Relaxed surfaces of ScCdO2 (R-3m)

Miller indices refer to the conventional cell with roughly a = 3.2 Å, c = 19.2 Å. A slab's termination, or an adsorbate's site, needn't be the most stable one. Unless it was free, the lattice is the bulk crystal's, which may come from another functional.

A (0001) slab (4 Cd, 8 O and 4 Sc atoms), relaxed in r2SCAN:
16
Lattice="3.1891 0 0 0 5.5238 0 0 0 28.078" pbc="T T F"
Cd 0 1.709 8.1
O 1.595 2.731 9.569
O 0 0.141 9.731
Sc 0 3.77 10.638
Sc 1.595 0.975 10.854
O 1.595 4.603 11.721
O 0 1.984 11.795
Cd 1.595 4.722 14.015
Cd 0 1.722 14.063
O 1.595 4.46 16.283
O 0 1.842 16.357
Sc 0 5.47 17.224
Sc 1.595 2.674 17.44
O 1.595 0.78 18.347
O 0 3.713 18.509
Cd 1.595 4.735 19.978

A (0001) slab (2 Cd, 4 O and 2 Sc atoms), relaxed in r2SCAN with the first 3 atoms held:
8
Lattice="3.1891 0 0 -1.5946 2.7619 0 0 0 25.8327" pbc="T T F"
Sc 1.595 0.921 10.744
O 0 1.841 11.794
Cd 0 1.841 14.039
Cd 0 0 7.45
O 0 0 9.736
O 0 1.841 16.048
Sc 0 0 17.338
O 1.595 0.921 18.108

A (0 1 -1 11) slab (7 Cd, 14 O and 7 Sc atoms), relaxed in r2SCAN with the first 10 atoms held:
28
Lattice="3.1891 0 0 1.5946 12.0817 0 0 0 25.0679" pbc="T T F"
O 1.595 4.3 10.838
Sc 3.189 5.644 11.216
O 1.595 6.987 11.593
Cd 3.189 10.527 11.969
O 3.189 1.985 12.344
Sc 1.595 3.329 12.722
O 3.189 4.672 13.099
Cd 1.595 8.212 13.475
O 3.189 11.751 13.851
Sc 3.189 1.014 14.228
Cd 3.189 5.172 7.581
O 1.595 9.511 8.255
Cd 1.595 3.194 8.835
Sc 3.189 10.444 9.032
O 3.189 6.598 9.268
Sc 1.595 7.9 9.675
Cd 3.189 1.402 10.247
O 1.595 11.349 10.303
O 3.189 9.031 10.39
O 1.595 2.361 14.557
O 1.595 9.725 15.039
O 3.189 7.341 15.149
Cd 3.189 5.221 15.255
Sc 3.189 10.947 15.824
O 3.189 0.141 16.097
Sc 1.595 8.355 16.414
Cd 1.595 3.29 16.531
O 3.189 9.259 17.188
